Relaxed structures: Pm-3m TiRe(110) on Im-3m Mo(110)

1 cell of TiRe(110) on 2 of Mo(110), with [001] along [001]; the film is strained by +1.7% and +1.7% in the plane and −1.6% along its normal. The learned potential PET-MAD placed the film on the substrate, for up to three pairs of terminations. DFT then relaxed up to 6 Å on each side of the interface, with the rest of the substrate held and the rest of the film rigid, and the same atoms of each slab alone.

The interface (12 Mo, 6 Re and 6 Ti atoms), relaxed in r2SCAN+rVV10:
24
Lattice="1.818 2.571 0 -3.6359 2.571 0 0 0 38.4" pbc="T T F"
Mo -1.819 1.288 7.24
Mo 0.908 1.288 7.24
Mo 0 0 9.36
Mo -0.909 2.571 9.36
Mo -1.818 1.286 11.586
Mo 0.909 1.285 11.586
Mo -0.909 2.569 13.793
Mo -1.818 5.141 13.81
Mo -2.728 3.854 16.003
Mo 0 3.854 16.031
Mo -0.91 2.567 18.196
Mo -1.819 5.138 18.271
Re -2.729 3.852 20.383
Ti -0.001 3.852 20.475
Re -0.91 2.565 22.579
Ti -1.819 5.136 22.603
Ti -0.001 3.85 24.741
Re -2.728 3.85 24.75
Re -0.909 2.564 26.887
Ti -1.82 5.135 26.899
Ti -0.003 3.853 29.02
Re -2.729 3.852 29.078
Re -0.913 2.566 31.096
Ti 1.814 2.569 31.166

The strained slab of Pm-3m TiRe(110) alone (6 Re and 6 Ti atoms), relaxed in r2SCAN+rVV10:
12
Lattice="1.818 2.571 0 -3.6359 2.571 0 0 0 24" pbc="T T F"
Re -2.725 3.841 6.631
Ti 0.003 3.841 6.676
Re -0.906 2.555 8.754
Ti -1.815 5.126 8.761
Re -2.724 3.841 10.919
Ti 0.003 3.841 10.919
Re -0.906 2.555 13.063
Ti -1.817 5.126 13.075
Ti 0 3.844 15.196
Re -2.726 3.843 15.255
Re -0.91 2.557 17.273
Ti -1.818 5.131 17.343
